Relaxed structures from a DFT study of Mn substituting for W at the coincidence interface of tetragonal WSi2(110) with Ti-terminated TiN(111)

They can include metastable forms and reference structures, such as a clean host or a free molecule. Learned potentials proposed many of the starting structures, and made any amorphous part.

A periodic cell (MnSi54W26, net moment 1.2 μB), relaxed in r2SCAN:
81
Lattice="9.6348 0 0 0 9.6348 0 4.8174 4.8174 11.7056" pbc="T T T"
W 3.226 0.003 0.001
W 6.408 0.002 0
Mn 9.634 0.002 0
W 3.209 3.211 0
W 6.425 3.212 0
W 9.634 3.229 0
W 0 6.411 0.001
W 3.208 6.428 0
W 6.425 6.428 0
Si 1.576 1.58 1.262
Si 4.817 1.613 1.293
Si 8.057 1.58 1.262
Si 1.61 4.82 1.293
Si 4.816 4.82 1.287
Si 8.024 4.82 1.293
Si 4.816 8.027 1.293
Si 1.576 8.061 1.262
Si 8.057 8.06 1.262
Si 3.204 3.206 2.608
Si 6.431 3.207 2.608
Si 9.634 3.216 2.606
Si 3.204 6.433 2.608
Si 6.43 6.433 2.608
Si 9.635 6.423 2.606
Si 3.214 9.637 2.606
Si 6.421 9.637 2.606
Si 9.634 9.637 2.584
W 4.817 1.61 3.906
W 8.034 1.603 3.889
W 11.234 1.603 3.889
W 1.607 4.82 3.906
W 4.817 4.82 3.901
W 8.027 4.821 3.906
W 4.817 8.03 3.906
W 8.035 8.037 3.889
W 11.234 8.038 3.889
Si 3.211 3.214 5.191
Si 6.423 3.215 5.19
Si 9.634 3.214 5.189
Si 3.211 6.426 5.19
Si 6.422 6.426 5.191
Si 9.635 6.427 5.189
Si 3.21 9.638 5.189
Si 6.423 9.637 5.189
Si 9.634 9.638 5.187
Si 4.817 4.819 6.519
Si 8.029 4.82 6.517
Si 11.241 4.819 6.517
Si 4.817 8.031 6.517
Si 8.029 8.031 6.516
Si 11.241 8.031 6.516
Si 4.818 11.243 6.517
Si 8.029 11.243 6.516
Si 11.24 11.243 6.516
W 3.217 3.219 7.817
W 6.417 3.22 7.817
W 9.634 3.213 7.8
W 3.217 6.42 7.817
W 6.416 6.42 7.817
W 9.635 6.427 7.801
W 3.21 9.638 7.801
W 6.425 9.637 7.8
W 9.634 9.637 7.805
Si 4.816 4.82 9.122
Si 8.031 4.82 9.101
Si 11.238 4.82 9.101
Si 4.816 8.034 9.101
Si 8.021 8.024 9.098
Si 11.247 8.025 9.098
Si 4.817 11.241 9.101
Si 8.021 11.251 9.098
Si 11.247 11.25 9.098
Si 6.394 6.397 10.444
Si 9.635 6.43 10.413
Si 12.875 6.397 10.444
Si 6.428 9.637 10.413
Si 9.634 9.637 10.419
Si 12.842 9.637 10.413
Si 9.634 12.844 10.413
Si 6.395 12.877 10.444
Si 12.875 12.877 10.444

A periodic cell (MnN27Si48Ti36W23, net moment 1.8 μB), relaxed in r2SCAN with the first 30 atoms held:
135
Lattice="9.0291 0 0 4.4596 7.8509 0 1.1133 0.648 23.2139" pbc="T T T"
N 1.393 0.815 18.825
N 4.409 0.815 18.827
N 7.416 0.819 18.832
N 2.883 3.438 18.827
N 5.902 3.44 18.822
N 8.902 3.415 18.766
N 4.371 6.05 18.832
N 7.362 6.061 18.766
N 10.405 6.061 18.758
Ti 8.887 5.177 19.726
Ti 10.403 2.574 19.937
Ti 7.372 7.781 19.937
Ti 4.415 2.574 20.029
Ti 7.415 2.587 19.98
Ti 5.908 5.177 19.98
Ti 11.872 5.18 19.973
Ti 10.364 7.771 19.973
Ti 13.375 7.789 20.056
Si 8.938 2.495 22.19
Si 11.162 3.832 22.215
Si 6.611 3.853 22.22
Si 6.58 6.546 22.19
Si 11.195 6.52 22.194
Si 8.841 7.819 22.215
W 6.651 1.257 22.339
W 4.374 5.169 22.339
W 8.888 5.178 22.281
W 2.152 1.257 22.361
Si 4.374 2.55 22.499
Si 13.404 7.806 22.52
Si 6.666 1.261 1.341
W 8.914 2.57 1.347
Si 6.659 3.88 1.3
Si 11.163 3.877 1.341
Si 4.386 5.18 1.341
Si 8.891 5.179 1.297
W 6.633 6.488 1.347
Si 8.881 7.798 1.341
Si 2.139 1.249 1.398
W 4.416 2.575 1.375
W 11.132 6.484 1.378
Si 13.414 7.812 1.406
W 1.03 0.605 3.642
W 5.544 0.602 3.63
Si 3.292 1.921 3.642
Si 7.799 1.925 3.625
Si 5.523 3.219 3.638
Si 10.026 3.219 3.623
W 3.258 4.531 3.631
W 7.772 4.529 3.625
Si 5.521 5.838 3.625
Si 10.02 5.837 3.635
Si 7.747 7.135 3.623
Si 12.258 7.139 3.637
Si 2.155 1.259 5.906
Si 6.655 1.258 5.91
W 4.402 2.567 5.903
W 8.916 2.565 5.902
Si 6.651 3.877 5.899
Si 11.175 3.876 5.911
Si 4.377 5.172 5.91
Si 8.88 5.173 5.899
W 6.63 6.493 5.902
W 11.143 6.491 5.896
Si 8.885 7.81 5.911
Si 13.406 7.808 5.906
Si 10.033 5.845 8.146
Si 12.252 7.136 8.139
W 1.052 0.617 8.166
W 5.545 0.601 8.176
Si 3.296 1.924 8.229
Si 7.786 1.916 8.198
Si 5.504 3.208 8.228
Si 10.043 3.219 8.199
W 3.257 4.532 8.176
W 7.748 4.515 8.168
Si 5.507 5.831 8.198
Si 7.755 7.15 8.198
Si 13.376 7.79 10.235
Mn 4.395 2.563 10.275
Si 8.911 5.191 10.253
W 8.914 2.574 10.41
W 6.637 6.487 10.41
W 11.136 6.486 10.392
Si 6.608 3.851 10.543
Si 11.218 3.875 10.549
Si 8.906 7.848 10.549
Si 6.668 1.223 10.564
Si 2.147 1.255 10.553
Si 4.353 5.201 10.564
Ti 8.877 5.172 12.717
Ti 13.401 7.805 12.696
Ti 4.401 2.567 12.804
Ti 7.398 2.562 12.77
Ti 10.424 2.557 12.774
Ti 5.877 5.176 12.77
Ti 11.913 5.188 12.804
Ti 7.368 7.808 12.774
Ti 10.39 7.804 12.805
N 2.908 1.697 13.933
N 5.903 1.697 13.934
N 8.917 1.693 13.919
N 4.387 4.302 13.934
N 7.386 4.304 13.911
N 10.41 4.305 13.906
N 5.872 6.924 13.919
N 8.88 6.933 13.906
N 11.897 6.93 13.926
Ti 1.404 0.822 15.114
Ti 4.404 0.817 15.133
Ti 7.419 0.819 15.124
Ti 2.881 3.433 15.134
Ti 5.897 3.437 15.131
Ti 8.906 3.443 15.084
Ti 10.385 6.05 15.095
Ti 4.371 6.054 15.124
Ti 7.388 6.051 15.084
N 8.89 5.179 16.33
N 4.4 2.566 16.386
N 7.406 2.552 16.363
N 10.415 2.551 16.362
N 5.873 5.186 16.364
N 11.914 5.187 16.364
N 7.358 7.803 16.363
N 10.391 7.804 16.364
N 13.389 7.798 16.365
Ti 2.907 1.697 17.642
Ti 8.921 1.695 17.605
Ti 7.373 4.296 17.57
Ti 10.423 4.302 17.57
Ti 5.875 6.926 17.605
Ti 8.884 6.946 17.571
Ti 11.884 6.921 17.614
Ti 5.902 1.691 17.656
Ti 4.382 4.303 17.656

A periodic cell (MnN27Si48Ti36W23, net moment 0.4 μB), relaxed in r2SCAN with the first 30 atoms held:
135
Lattice="9.0291 0 0 4.4596 7.8509 0 1.1133 0.648 23.2139" pbc="T T T"
N 1.393 0.815 18.825
N 4.409 0.815 18.827
N 7.416 0.819 18.832
N 2.883 3.438 18.827
N 5.902 3.44 18.822
N 8.902 3.415 18.766
N 4.371 6.05 18.832
N 7.362 6.061 18.766
N 10.405 6.061 18.758
Ti 8.887 5.177 19.726
Ti 10.403 2.574 19.937
Ti 7.372 7.781 19.937
Ti 4.415 2.574 20.029
Ti 7.415 2.587 19.98
Ti 5.908 5.177 19.98
Ti 11.872 5.18 19.973
Ti 10.364 7.771 19.973
Ti 13.375 7.789 20.056
Si 8.938 2.495 22.19
Si 11.162 3.832 22.215
Si 6.611 3.853 22.22
Si 6.58 6.546 22.19
Si 11.195 6.52 22.194
Si 8.841 7.819 22.215
W 6.651 1.257 22.339
W 4.374 5.169 22.339
W 8.888 5.178 22.281
W 2.152 1.257 22.361
Si 4.374 2.55 22.499
Si 13.404 7.806 22.52
Si 6.668 1.262 1.339
W 8.916 2.571 1.348
Si 6.661 3.881 1.3
Si 11.166 3.878 1.341
Si 4.387 5.181 1.339
Si 8.893 5.18 1.294
W 6.636 6.489 1.348
Si 8.883 7.8 1.341
Si 2.141 1.25 1.398
W 4.418 2.576 1.376
W 11.134 6.485 1.379
Si 13.416 7.813 1.404
W 1.034 0.606 3.642
W 5.548 0.606 3.632
Si 3.297 1.924 3.643
Si 7.803 1.927 3.623
Si 5.526 3.221 3.639
Si 10.03 3.221 3.62
W 3.263 4.531 3.632
W 7.777 4.531 3.626
Si 5.526 5.84 3.623
Si 10.024 5.839 3.632
Si 7.751 7.136 3.62
Si 12.261 7.141 3.634
Si 2.158 1.26 5.902
Si 6.659 1.26 5.908
W 4.408 2.57 5.913
W 8.922 2.569 5.903
Si 6.661 3.881 5.898
Si 11.183 3.879 5.91
Si 4.381 5.175 5.907
Si 8.889 5.178 5.896
W 6.636 6.495 5.903
W 11.149 6.494 5.895
Si 8.892 7.814 5.91
Si 13.408 7.809 5.903
Si 12.241 7.129 8.145
W 1.042 0.611 8.159
W 5.55 0.607 8.191
Si 3.29 1.919 8.239
Si 7.795 1.919 8.189
Si 5.523 3.219 8.239
Si 10.048 3.222 8.188
W 3.266 4.533 8.191
W 7.774 4.529 8.166
Si 5.515 5.836 8.189
Si 10.059 5.859 8.154
Si 7.761 7.152 8.188
Si 8.958 5.218 10.243
Si 13.358 7.779 10.215
Mn 11.149 6.493 10.256
W 8.92 2.578 10.392
W 6.643 6.489 10.392
Si 6.726 1.131 10.541
Si 2.103 1.229 10.539
W 4.403 2.567 10.459
Si 6.681 3.893 10.518
Si 11.152 3.977 10.514
Si 4.302 5.294 10.541
Si 8.963 7.739 10.513
Ti 7.377 2.558 12.74
Ti 10.453 2.574 12.746
Ti 5.863 5.159 12.739
Ti 8.852 5.157 12.707
Ti 7.397 7.825 12.745
Ti 13.413 7.812 12.672
Ti 11.91 5.163 12.781
Ti 10.366 7.814 12.781
Ti 4.398 2.566 13.012
N 8.919 1.693 13.894
N 7.382 4.301 13.909
N 10.398 4.306 13.903
N 5.872 6.927 13.894
N 8.875 6.922 13.903
N 11.898 6.93 13.874
N 2.879 1.68 13.971
N 5.925 1.672 13.954
N 4.376 4.335 13.954
Ti 1.402 0.821 15.114
Ti 7.406 0.81 15.119
Ti 8.907 3.435 15.066
Ti 4.357 6.046 15.12
Ti 10.383 6.048 15.075
Ti 7.382 6.056 15.066
Ti 4.403 0.797 15.157
Ti 2.864 3.442 15.158
Ti 5.911 3.446 15.159
N 8.885 5.177 16.322
N 7.412 2.547 16.36
N 10.403 2.547 16.363
N 4.399 2.565 16.405
N 5.871 5.194 16.36
N 11.909 5.197 16.362
N 7.349 7.796 16.363
N 10.396 7.795 16.362
N 13.387 7.797 16.361
Ti 2.905 1.695 17.647
Ti 8.917 1.694 17.602
Ti 7.373 4.296 17.568
Ti 10.421 4.303 17.566
Ti 5.872 6.923 17.602
Ti 8.884 6.944 17.567
Ti 11.884 6.922 17.613
Ti 5.901 1.691 17.658
Ti 4.381 4.303 17.658

A periodic cell (MnN27Si48Ti36W23, net moment 1.3 μB), relaxed in r2SCAN with the first 30 atoms held:
135
Lattice="9.0291 0 0 4.4596 7.8509 0 1.1133 0.648 23.2139" pbc="T T T"
N 1.393 0.815 18.825
N 4.409 0.815 18.827
N 7.416 0.819 18.832
N 2.883 3.438 18.827
N 5.902 3.44 18.822
N 8.902 3.415 18.766
N 4.371 6.05 18.832
N 7.362 6.061 18.766
N 10.405 6.061 18.758
Ti 8.887 5.177 19.726
Ti 10.403 2.574 19.937
Ti 7.372 7.781 19.937
Ti 4.415 2.574 20.029
Ti 7.415 2.587 19.98
Ti 5.908 5.177 19.98
Ti 11.872 5.18 19.973
Ti 10.364 7.771 19.973
Ti 13.375 7.789 20.056
Si 8.938 2.495 22.19
Si 11.162 3.832 22.215
Si 6.611 3.853 22.22
Si 6.58 6.546 22.19
Si 11.195 6.52 22.194
Si 8.841 7.819 22.215
W 6.651 1.257 22.339
W 4.374 5.169 22.339
W 8.888 5.178 22.281
W 2.152 1.257 22.361
Si 4.374 2.55 22.499
Si 13.404 7.806 22.52
Si 6.666 1.262 1.34
W 8.914 2.571 1.347
Si 6.658 3.881 1.299
Si 11.164 3.878 1.341
Si 4.385 5.181 1.34
Si 8.89 5.18 1.294
W 6.633 6.489 1.347
Si 8.881 7.8 1.341
Si 2.139 1.25 1.397
W 4.416 2.576 1.375
W 11.132 6.485 1.377
Si 13.414 7.813 1.404
W 1.03 0.607 3.639
W 5.543 0.604 3.632
Si 3.293 1.924 3.642
Si 7.798 1.926 3.623
Si 5.521 3.221 3.637
Si 10.026 3.221 3.621
W 3.259 4.533 3.632
W 7.772 4.53 3.622
Si 5.521 5.84 3.624
Si 10.02 5.839 3.63
Si 7.746 7.137 3.622
Si 12.257 7.141 3.633
Si 2.155 1.261 5.898
Si 6.649 1.259 5.908
W 4.401 2.57 5.909
W 8.915 2.568 5.904
Si 6.651 3.88 5.891
Si 11.18 3.88 5.911
Si 4.378 5.176 5.917
Si 8.881 5.177 5.886
W 6.629 6.495 5.901
W 11.142 6.493 5.891
Si 8.882 7.812 5.919
Si 13.403 7.808 5.894
W 1.037 0.621 8.143
W 7.761 4.518 8.143
Si 10.034 5.844 8.132
Si 12.247 7.143 8.124
W 5.525 0.604 8.199
Si 3.277 1.918 8.236
Si 7.784 1.915 8.19
Si 5.52 3.221 8.23
Si 10.042 3.226 8.191
W 3.274 4.537 8.201
Si 5.526 5.853 8.216
Si 7.733 7.136 8.214
Si 8.874 5.224 10.235
Si 13.391 7.781 10.212
Mn 6.633 6.494 10.327
W 8.911 2.58 10.394
W 11.131 6.491 10.374
Si 2.079 1.174 10.538
Si 6.707 1.201 10.548
W 4.401 2.57 10.452
Si 6.681 3.947 10.506
Si 11.152 3.917 10.528
Si 8.873 7.759 10.522
Si 4.38 5.28 10.552
Ti 7.372 2.581 12.738
Ti 10.444 2.556 12.748
Ti 5.878 5.158 12.735
Ti 8.906 5.153 12.704
Ti 7.389 7.824 12.741
Ti 13.38 7.82 12.676
Ti 11.918 5.173 12.793
Ti 10.368 7.816 12.79
Ti 4.401 2.567 13.007
N 8.915 1.696 13.896
N 7.392 4.306 13.903
N 10.41 4.302 13.91
N 5.867 6.929 13.866
N 8.881 6.922 13.899
N 11.894 6.93 13.906
N 2.884 1.672 13.96
N 5.927 1.684 13.965
N 4.396 4.334 13.957
Ti 1.413 0.812 15.109
Ti 7.417 0.819 15.122
Ti 8.905 3.439 15.069
Ti 4.379 6.048 15.12
Ti 7.386 6.054 15.058
Ti 10.385 6.053 15.084
Ti 4.404 0.797 15.158
Ti 2.868 3.439 15.158
Ti 5.915 3.448 15.157
N 8.89 5.178 16.324
N 7.415 2.549 16.364
N 10.408 2.547 16.361
N 4.401 2.566 16.404
N 5.877 5.196 16.36
N 11.914 5.195 16.362
N 7.351 7.795 16.36
N 10.398 7.798 16.365
N 13.39 7.797 16.363
Ti 2.905 1.695 17.646
Ti 8.921 1.695 17.602
Ti 7.374 4.298 17.567
Ti 10.423 4.302 17.57
Ti 5.873 6.926 17.604
Ti 8.882 6.943 17.566
Ti 11.884 6.92 17.613
Ti 5.902 1.691 17.659
Ti 4.382 4.304 17.659

A periodic cell (MnN27Si48Ti36W23), relaxed in r2SCAN with the first 30 atoms held:
135
Lattice="9.0291 0 0 4.4596 7.8509 0 1.1133 0.648 23.2139" pbc="T T T"
N 1.393 0.815 18.825
N 4.409 0.815 18.827
N 7.416 0.819 18.832
N 2.883 3.438 18.827
N 5.902 3.44 18.822
N 8.902 3.415 18.766
N 4.371 6.05 18.832
N 7.362 6.061 18.766
N 10.405 6.061 18.758
Ti 8.887 5.177 19.726
Ti 10.403 2.574 19.937
Ti 7.372 7.781 19.937
Ti 4.415 2.574 20.029
Ti 7.415 2.587 19.98
Ti 5.908 5.177 19.98
Ti 11.872 5.18 19.973
Ti 10.364 7.771 19.973
Ti 13.375 7.789 20.056
Si 8.938 2.495 22.19
Si 11.162 3.832 22.215
Si 6.611 3.853 22.22
Si 6.58 6.546 22.19
Si 11.195 6.52 22.194
Si 8.841 7.819 22.215
W 6.651 1.257 22.339
W 4.374 5.169 22.339
W 8.888 5.178 22.281
W 2.152 1.257 22.361
Si 4.374 2.55 22.499
Si 13.404 7.806 22.52
Si 6.665 1.26 1.338
W 8.912 2.571 1.349
Si 6.658 3.879 1.298
Si 11.163 3.876 1.338
Si 4.384 5.179 1.338
Si 8.889 5.178 1.293
W 6.633 6.486 1.348
Si 8.88 7.798 1.338
Si 2.136 1.248 1.399
W 4.413 2.573 1.379
W 11.132 6.484 1.38
Si 13.415 7.812 1.406
W 1.029 0.603 3.645
W 5.541 0.601 3.631
Si 3.287 1.918 3.649
Si 7.798 1.921 3.62
Si 5.516 3.215 3.636
Si 10.024 3.216 3.618
W 3.256 4.528 3.631
W 7.769 4.526 3.631
Si 5.518 5.838 3.62
Si 10.019 5.836 3.626
Si 7.743 7.134 3.618
Si 12.259 7.14 3.638
Si 2.135 1.247 5.941
Si 6.65 1.254 5.9
W 4.39 2.559 5.915
W 8.918 2.551 5.91
Si 6.648 3.873 5.895
Si 11.174 3.871 5.902
Si 4.372 5.169 5.9
Si 8.878 5.171 5.889
W 6.62 6.501 5.91
W 11.147 6.492 5.892
Si 8.881 7.81 5.902
Si 13.42 7.815 5.929
Mn 1.03 0.604 8.116
W 7.757 4.519 8.144
Si 10.029 5.841 8.122
Si 12.251 7.134 8.105
W 5.536 0.608 8.172
Si 3.249 1.895 8.233
Si 7.81 1.898 8.175
Si 5.515 3.214 8.222
Si 10.039 3.182 8.173
W 3.259 4.519 8.172
Si 5.504 5.86 8.175
Si 7.722 7.164 8.173
Si 13.421 7.815 10.117
Si 8.919 5.195 10.225
W 11.151 6.494 10.346
W 4.388 2.557 10.435
W 8.93 2.557 10.365
W 6.631 6.508 10.365
Si 6.723 1.189 10.549
Si 6.68 3.892 10.503
Si 11.157 3.913 10.519
Si 4.351 5.263 10.549
Si 8.909 7.773 10.518
Si 2.087 1.219 10.552
Ti 13.408 7.81 12.63
Ti 7.382 2.567 12.748
Ti 5.874 5.16 12.747
Ti 8.874 5.171 12.692
Ti 10.452 2.565 12.763
Ti 11.918 5.176 12.791
Ti 7.388 7.829 12.763
Ti 10.381 7.816 12.79
Ti 4.405 2.571 12.994
N 8.921 1.694 13.886
N 7.391 4.306 13.907
N 10.408 4.31 13.904
N 5.874 6.928 13.887
N 8.884 6.929 13.903
N 11.903 6.933 13.895
N 2.887 1.685 13.968
N 5.93 1.685 13.958
N 4.39 4.333 13.958
Ti 1.402 0.821 15.113
Ti 7.421 0.82 15.12
Ti 8.91 3.443 15.066
Ti 4.373 6.054 15.121
Ti 7.39 6.055 15.066
Ti 10.385 6.05 15.079
Ti 4.408 0.805 15.158
Ti 2.873 3.443 15.158
Ti 5.915 3.449 15.155
N 8.89 5.179 16.322
N 10.408 2.549 16.361
N 4.402 2.567 16.404
N 7.416 2.55 16.361
N 5.876 5.196 16.361
N 11.914 5.198 16.362
N 7.353 7.798 16.361
N 10.399 7.799 16.362
N 13.39 7.799 16.362
Ti 2.906 1.696 17.646
Ti 8.921 1.694 17.602
Ti 7.375 4.297 17.568
Ti 10.423 4.303 17.568
Ti 5.874 6.926 17.602
Ti 8.885 6.944 17.569
Ti 11.886 6.923 17.611
Ti 5.902 1.691 17.659
Ti 4.382 4.304 17.66

A periodic cell (MnN27Si48Ti36W23), relaxed in r2SCAN with the first 30 atoms held:
135
Lattice="9.0291 0 0 4.4596 7.8509 0 1.1133 0.648 23.2139" pbc="T T T"
N 1.393 0.815 18.825
N 4.409 0.815 18.827
N 7.416 0.819 18.832
N 2.883 3.438 18.827
N 5.902 3.44 18.822
N 8.902 3.415 18.766
N 4.371 6.05 18.832
N 7.362 6.061 18.766
N 10.405 6.061 18.758
Ti 8.887 5.177 19.726
Ti 10.403 2.574 19.937
Ti 7.372 7.781 19.937
Ti 4.415 2.574 20.029
Ti 7.415 2.587 19.98
Ti 5.908 5.177 19.98
Ti 11.872 5.18 19.973
Ti 10.364 7.771 19.973
Ti 13.375 7.789 20.056
Si 8.938 2.495 22.19
Si 11.162 3.832 22.215
Si 6.611 3.853 22.22
Si 6.58 6.546 22.19
Si 11.195 6.52 22.194
Si 8.841 7.819 22.215
W 6.651 1.257 22.339
W 4.374 5.169 22.339
W 8.888 5.178 22.281
W 2.152 1.257 22.361
Si 4.374 2.55 22.499
Si 13.404 7.806 22.52
Si 6.668 1.262 1.337
W 8.917 2.569 1.348
Si 6.662 3.881 1.301
Si 11.166 3.878 1.338
Si 4.388 5.18 1.337
Si 8.891 5.179 1.296
W 6.635 6.49 1.348
Si 8.883 7.799 1.338
Si 2.141 1.25 1.397
W 4.419 2.576 1.378
W 11.134 6.484 1.38
Si 13.416 7.812 1.403
W 1.035 0.606 3.646
W 5.548 0.604 3.631
Si 3.3 1.924 3.639
Si 7.802 1.927 3.62
Si 5.529 3.221 3.645
Si 10.029 3.221 3.617
W 3.263 4.53 3.631
W 7.776 4.529 3.628
Si 5.527 5.837 3.619
Si 10.021 5.836 3.636
Si 7.752 7.134 3.617
Si 12.26 7.139 3.629
Si 2.16 1.26 5.901
Si 6.659 1.26 5.9
W 4.416 2.573 5.915
W 8.916 2.577 5.909
Si 6.673 3.886 5.933
Si 11.182 3.877 5.902
Si 4.383 5.171 5.9
Si 8.87 5.165 5.919
W 6.642 6.483 5.909
W 11.142 6.487 5.892
Si 8.892 7.812 5.902
Si 13.41 7.807 5.896
W 1.046 0.611 8.141
Mn 7.774 4.527 8.118
Si 10.033 5.842 8.112
Si 12.257 7.136 8.115
W 5.545 0.61 8.172
Si 3.286 1.914 8.225
Si 7.792 1.95 8.174
Si 5.552 3.233 8.227
Si 10.02 3.234 8.175
W 3.268 4.522 8.172
Si 5.543 5.814 8.173
Si 7.759 7.118 8.174
Si 8.873 5.165 10.143
Si 13.37 7.782 10.202
W 11.123 6.475 10.347
W 4.415 2.57 10.432
W 8.901 2.587 10.364
W 6.644 6.464 10.364
Si 2.089 1.218 10.528
Si 6.712 1.192 10.545
Si 6.687 3.893 10.519
Si 11.149 3.914 10.523
Si 4.349 5.247 10.545
Si 8.908 7.762 10.522
Ti 8.87 5.168 12.659
Ti 13.4 7.806 12.664
Ti 7.377 2.565 12.759
Ti 10.443 2.564 12.753
Ti 5.869 5.155 12.759
Ti 11.907 5.169 12.791
Ti 7.384 7.821 12.752
Ti 10.37 7.809 12.79
Ti 4.399 2.567 12.993
N 8.916 1.693 13.89
N 7.387 4.305 13.905
N 10.399 4.307 13.9
N 5.871 6.924 13.89
N 8.877 6.922 13.9
N 11.893 6.927 13.9
N 2.881 1.682 13.964
N 5.922 1.681 13.96
N 4.382 4.328 13.961
Ti 1.401 0.821 15.112
Ti 7.413 0.816 15.125
Ti 8.905 3.442 15.064
Ti 4.366 6.049 15.125
Ti 10.378 6.046 15.076
Ti 7.388 6.051 15.065
Ti 4.402 0.802 15.155
Ti 2.868 3.439 15.156
Ti 5.91 3.445 15.158
N 8.887 5.178 16.321
N 7.414 2.549 16.362
N 10.405 2.548 16.361
N 4.398 2.565 16.403
N 5.873 5.195 16.362
N 11.909 5.195 16.362
N 7.351 7.796 16.361
N 10.394 7.796 16.362
N 13.388 7.797 16.363
Ti 2.904 1.695 17.646
Ti 8.919 1.694 17.603
Ti 7.374 4.296 17.569
Ti 10.421 4.303 17.567
Ti 5.873 6.925 17.602
Ti 8.883 6.944 17.568
Ti 11.884 6.922 17.612
Ti 5.901 1.691 17.659
Ti 4.381 4.303 17.66

A periodic cell (MnN27Si48Ti36W23), relaxed in r2SCAN with the first 30 atoms held:
135
Lattice="9.0291 0 0 4.4596 7.8509 0 1.1133 0.648 23.2139" pbc="T T T"
N 1.393 0.815 18.825
N 4.409 0.815 18.827
N 7.416 0.819 18.832
N 2.883 3.438 18.827
N 5.902 3.44 18.822
N 8.902 3.415 18.766
N 4.371 6.05 18.832
N 7.362 6.061 18.766
N 10.405 6.061 18.758
Ti 8.887 5.177 19.726
Ti 10.403 2.574 19.937
Ti 7.372 7.781 19.937
Ti 4.415 2.574 20.029
Ti 7.415 2.587 19.98
Ti 5.908 5.177 19.98
Ti 11.872 5.18 19.973
Ti 10.364 7.771 19.973
Ti 13.375 7.789 20.056
Si 8.938 2.495 22.19
Si 11.162 3.832 22.215
Si 6.611 3.853 22.22
Si 6.58 6.546 22.19
Si 11.195 6.52 22.194
Si 8.841 7.819 22.215
W 6.651 1.257 22.339
W 4.374 5.169 22.339
W 8.888 5.178 22.281
W 2.152 1.257 22.361
Si 4.374 2.55 22.499
Si 13.404 7.806 22.52
Si 6.667 1.255 1.34
W 8.915 2.564 1.349
Si 6.661 3.875 1.296
Si 11.166 3.871 1.339
Si 4.388 5.175 1.338
Si 8.893 5.174 1.292
W 6.637 6.484 1.349
Si 8.884 7.794 1.34
Si 2.141 1.244 1.395
W 4.417 2.571 1.375
W 11.136 6.477 1.377
Si 13.417 7.807 1.402
W 1.036 0.595 3.639
W 5.549 0.592 3.632
Si 3.299 1.91 3.637
Si 7.801 1.912 3.626
Si 5.527 3.206 3.632
Si 10.028 3.208 3.617
W 3.263 4.519 3.636
W 7.776 4.518 3.622
Si 5.527 5.829 3.619
Si 10.023 5.827 3.624
Si 7.755 7.126 3.624
Si 12.262 7.13 3.627
Si 2.161 1.243 5.89
Si 6.646 1.233 5.932
W 4.414 2.542 5.914
W 8.915 2.547 5.904
Si 6.66 3.861 5.883
Si 11.183 3.861 5.91
Si 4.382 5.157 5.908
Si 8.887 5.16 5.881
W 6.643 6.482 5.903
W 11.146 6.482 5.89
Si 8.908 7.803 5.934
Si 13.409 7.793 5.89
W 1.051 0.596 8.141
Mn 5.549 0.582 8.107
W 7.763 4.502 8.144
Si 10.039 5.867 8.116
Si 12.221 7.142 8.11
Si 3.323 1.875 8.217
Si 7.768 1.885 8.179
Si 5.527 3.158 8.212
Si 10.051 3.203 8.179
W 3.27 4.505 8.177
Si 5.512 5.816 8.179
Si 7.784 7.148 8.175
Si 8.926 5.179 10.226
Si 13.376 7.769 10.203
W 11.134 6.489 10.34
W 4.434 2.503 10.42
W 8.911 2.552 10.375
W 6.654 6.477 10.375
Si 2.097 1.207 10.539
Si 6.716 1.185 10.546
Si 6.682 3.876 10.513
Si 11.171 3.897 10.515
Si 4.353 5.23 10.537
Si 8.916 7.762 10.5
Ti 8.867 5.184 12.696
Ti 13.396 7.818 12.666
Ti 7.38 2.571 12.758
Ti 10.44 2.566 12.756
Ti 5.874 5.164 12.752
Ti 11.911 5.179 12.793
Ti 7.383 7.827 12.761
Ti 10.365 7.83 12.787
Ti 4.393 2.581 12.985
N 8.915 1.702 13.898
N 7.386 4.31 13.91
N 10.4 4.314 13.902
N 5.87 6.933 13.895
N 8.878 6.935 13.908
N 11.89 6.938 13.899
N 2.881 1.691 13.966
N 5.918 1.694 13.96
N 4.382 4.339 13.959
Ti 1.4 0.828 15.117
Ti 7.411 0.823 15.125
Ti 8.905 3.447 15.071
Ti 4.367 6.056 15.124
Ti 7.385 6.059 15.07
Ti 10.38 6.058 15.081
Ti 4.4 0.81 15.156
Ti 2.866 3.447 15.157
Ti 5.907 3.455 15.156
N 8.888 5.183 16.324
N 4.398 2.57 16.403
N 7.412 2.554 16.363
N 10.405 2.552 16.363
N 5.872 5.199 16.364
N 11.91 5.2 16.363
N 7.35 7.802 16.363
N 10.394 7.802 16.363
N 13.386 7.802 16.364
Ti 2.905 1.697 17.647
Ti 8.919 1.696 17.604
Ti 7.374 4.299 17.57
Ti 10.421 4.304 17.569
Ti 5.872 6.928 17.604
Ti 8.884 6.946 17.57
Ti 11.884 6.923 17.613
Ti 5.902 1.692 17.66
Ti 4.381 4.306 17.66
